Relaxed point defects in Mg4TeSe2S (P-4m2)

Each is one defect in a periodic cell, named by the atoms that it adds and removes. Nearby atoms may have rearranged, and its site needn't be the most stable one. Unless it was free, the lattice is the bulk crystal's, which may come from another functional.

P in place of one Se atom (Mg48PS12Se23Te12, charge -1), relaxed in r2SCAN+rVV10:
96
Lattice="-8.5189 0 11.7938 -4.2595 8.5189 -11.7938 -4.2595 -8.5189 -11.7938" pbc="T T T"
Mg -10.633 0.009 -18.954
S -8.527 -0.026 -17.67
Mg -8.499 2.128 -16.458
Mg -8.517 -2.132 -16.417
Se -10.649 -2.14 -14.975
Se -6.389 -2.141 -14.971
Se -10.63 2.128 -14.991
Se -6.385 2.128 -14.977
Mg -6.378 -4.264 -13.511
Mg -14.902 0.001 -13.493
Mg -10.655 0.002 -13.525
Mg -6.38 -0.002 -13.526
Mg -6.381 4.257 -13.524
Te -4.26 -8.497 -11.782
Te -8.526 -4.263 -11.786
Te -4.26 -4.288 -11.782
Te -12.766 0.024 -11.784
Te -8.512 -0.002 -11.793
Te -4.256 -0.01 -11.78
Te -8.512 4.257 -11.79
Mg -4.238 -2.161 -10.054
Mg -12.797 -2.103 -10.057
Mg -8.518 -2.129 -10.052
Mg -8.531 2.126 -10.05
Mg -4.256 2.127 -10.059
Mg -8.517 6.386 -10.052
Mg -4.237 6.414 -10.054
Mg -8.507 -6.392 -10.048
Mg -4.125 -6.393 -9.945
Mg -12.91 2.128 -9.947
Se -6.393 -6.392 -8.607
Se -14.906 -2.143 -8.586
Se -10.652 -2.131 -8.603
Se -6.384 -2.133 -8.602
Se -10.644 2.127 -8.606
Se -6.386 2.127 -8.602
Se -6.384 6.388 -8.602
P -14.907 2.127 -8.549
Mg -10.647 -4.258 -7.163
Mg -6.374 -4.273 -7.161
Mg -10.662 0.009 -7.16
Mg -6.389 -0.006 -7.162
Mg -14.906 0.091 -7.215
Mg -10.662 4.246 -7.161
Mg -6.389 4.26 -7.163
S -12.776 -4.267 -5.888
S -8.518 -4.26 -5.892
S -4.269 -4.238 -5.878
S -12.767 -0.027 -5.874
S -8.518 -0.004 -5.89
S -4.259 0.003 -5.89
S -12.766 4.282 -5.875
S -8.518 4.258 -5.891
S -4.259 4.252 -5.89
S -8.518 8.515 -5.892
Mg -12.793 2.128 -4.663
Mg -8.511 -6.391 -4.62
Mg -12.776 -2.133 -4.618
Mg -8.521 -2.133 -4.618
Mg -4.258 -2.132 -4.623
Mg -8.531 2.127 -4.623
Mg -4.265 2.127 -4.621
Mg -8.52 6.388 -4.619
Se -10.64 -6.392 -3.178
Se -10.644 -2.141 -3.173
Se -6.389 -2.123 -3.181
Se -2.13 -2.125 -3.178
Se -10.661 2.127 -3.186
Se -6.397 2.127 -3.181
Se -2.132 2.128 -3.19
Se -10.645 6.396 -3.175
Mg -10.642 -4.265 -1.699
Mg -6.394 -4.265 -1.731
Mg -10.652 -0.003 -1.729
Mg -6.4 -0.003 -1.721
Mg -2.117 0 -1.72
Mg -10.651 4.258 -1.732
Mg -6.398 4.258 -1.722
Te -8.506 -4.289 0.007
Te -8.528 -0.01 0.014
Te -4.265 0 0.003
Te -12.773 4.264 0.012
Te -8.527 4.264 0.01
Mg -8.538 -2.164 1.738
Mg -8.522 2.128 1.733
Se -10.647 -2.121 3.208
Se -6.392 -2.132 3.191
Se -10.648 2.128 3.194
Se -6.393 2.128 3.191
Mg -10.647 -4.355 4.579
Mg -10.646 -0.006 4.628
Mg -6.388 -0.005 4.631
Mg -10.647 4.262 4.628
S -8.517 0.004 5.906
Mg -8.517 -2.131 7.175
Mg -8.509 2.128 7.178

Na in place of one Mg atom (Mg23NaS6Se12Te6, charge +1), loosely relaxed in r2SCAN+rVV10:
48
Lattice="-8.5189 4.2595 0 -8.5189 -8.5189 0 4.2595 0 11.7938" pbc="T T T"
Te -12.757 -0.033 0.01
Te -4.273 -0.019 0.019
Te -12.782 -4.289 0.056
Na -8.519 -6.07 1.395
Mg -4.264 -2.158 1.73
Mg -12.782 -2.146 1.783
Mg -4.248 2.097 1.799
Mg -8.502 -2.046 2.105
Mg -8.532 2.114 2.285
Se -6.371 -6.391 3.147
Se -10.655 -6.413 3.154
Se -2.253 -2.167 3.345
Se -10.696 -2.14 3.282
Se -6.308 -2.142 3.292
Se -6.302 2.061 3.357
Mg -10.651 -4.36 4.636
Mg -14.829 -4.189 4.611
Mg -6.387 -4.349 4.65
Mg -10.768 -0.052 4.748
Mg -2.127 0.078 4.654
Mg -6.342 -0.069 4.792
S 0.059 0.021 5.825
S -8.522 -4.294 5.907
S -12.75 -4.246 5.944
S -8.575 -0.066 5.858
S -4.326 -4.328 6.022
S -4.211 -0.027 5.97
Mg 0.006 -2.133 6.983
Mg -8.397 -6.42 7.148
Mg -4.235 2.128 7.135
Mg -8.656 -2.176 7.155
Mg -4.271 -2.159 7.181
Mg -4.267 -6.442 7.276
Se -6.488 -2.122 8.485
Se -2.053 -2.137 8.472
Se -6.437 2.08 8.457
Se -2.046 2.078 8.49
Se -6.351 -6.428 8.781
Se -10.704 -2.171 8.78
Mg -6.534 -0.019 9.9
Mg -1.983 -0.038 9.901
Mg -10.547 -4.428 10.032
Mg -6.468 -4.156 10.034
Mg -2.062 -4.163 10.025
Mg 2.033 -0.171 10.011
Te -4.256 -3.369 11.551
Te -4.257 0.195 11.596
Te -4.269 3.26 11.61

Na in place of one Mg atom (Mg47NaS12Se24Te12, charge -1), relaxed in r2SCAN+rVV10:
96
Lattice="-8.5189 0 11.7938 -4.2595 8.5189 -11.7938 -4.2595 -8.5189 -11.7938" pbc="T T T"
Mg -10.683 0.007 -18.943
S -8.52 -0.003 -17.707
Mg -8.527 -2.12 -16.435
Mg -8.514 2.129 -16.448
Se -10.643 -2.135 -14.975
Se -6.408 -2.121 -15
Se -10.639 2.129 -14.993
Se -6.387 2.13 -14.993
Mg -6.385 -4.251 -13.533
Mg -14.91 0 -13.53
Mg -10.649 0.003 -13.525
Mg -6.38 -0.003 -13.534
Mg -6.381 4.263 -13.533
Te -8.52 -4.274 -11.785
Te -12.771 0.015 -11.789
Te -8.51 -0.008 -11.796
Te -4.266 0.009 -11.781
Te -8.508 4.267 -11.793
Te -4.263 4.254 -11.783
Mg -4.256 -2.18 -10.101
Mg -12.786 -2.112 -10.059
Mg -8.512 -2.144 -10.062
Mg -8.49 2.128 -10.071
Mg -4.257 2.132 -10.06
Mg -8.513 6.405 -10.062
Mg -4.258 6.444 -10.103
Mg -8.557 -6.391 -10.021
Mg -12.739 2.131 -10.023
Na -4.248 -6.384 -9.915
Se -14.915 -2.122 -8.604
Se -10.648 -2.131 -8.607
Se -6.382 -2.138 -8.609
Se -10.589 2.13 -8.592
Se -6.377 2.13 -8.6
Se -6.383 6.398 -8.61
Se -6.572 -6.39 -8.476
Se -14.715 2.13 -8.463
Mg -10.657 -4.256 -7.155
Mg -10.641 -0.004 -7.161
Mg -6.383 -0.01 -7.181
Mg -10.641 4.264 -7.161
Mg -6.384 4.27 -7.18
Mg -6.424 -4.268 -7.15
Mg -14.868 0.004 -7.14
S -12.788 -4.258 -5.887
S -4.261 -4.258 -5.913
S -8.548 -4.227 -5.864
S -12.74 -0.03 -5.856
S -8.504 0.005 -5.9
S -4.266 -0.001 -5.898
S -12.739 4.29 -5.856
S -8.505 4.255 -5.899
S -4.266 4.261 -5.897
S -8.548 8.486 -5.863
Mg -8.51 -6.39 -4.651
Mg -12.767 -2.146 -4.595
Mg -8.517 -2.109 -4.614
Mg -4.268 -2.14 -4.642
Mg -12.776 2.13 -4.644
Mg -8.519 2.13 -4.628
Mg -4.268 2.13 -4.631
Mg -8.517 6.369 -4.612
Se -10.631 -6.389 -3.207
Se -10.629 -2.115 -3.181
Se -6.384 -2.124 -3.182
Se -2.15 -2.139 -3.207
Se -10.647 2.129 -3.187
Se -6.396 2.13 -3.181
Se -2.147 2.13 -3.201
Se -10.629 6.376 -3.18
Mg -10.648 -4.258 -1.739
Mg -6.386 -4.263 -1.732
Mg -10.661 0.001 -1.724
Mg -6.391 0 -1.718
Mg -2.127 -0.009 -1.741
Mg -10.66 4.258 -1.726
Mg -6.386 4.259 -1.717
Te -12.776 -4.238 -0.081
Te -8.509 -4.275 0.001
Te -8.529 -0.006 0.01
Te -4.263 0.013 0.004
Te -8.528 4.266 0.005
Mg -8.526 -2.151 1.735
Mg -8.549 2.131 1.734
Se -10.654 -2.137 3.191
Se -6.389 -2.128 3.187
Se -10.662 2.13 3.205
Se -6.447 2.13 3.206
Mg -10.653 -0.012 4.628
Mg -6.398 -0.003 4.639
Mg -10.654 4.272 4.628
Mg -10.609 -4.264 4.655
S -8.529 -0.001 5.908
Mg -8.509 -2.114 7.2
Mg -8.52 2.13 7.179
Te -8.52 -0.014 11.714
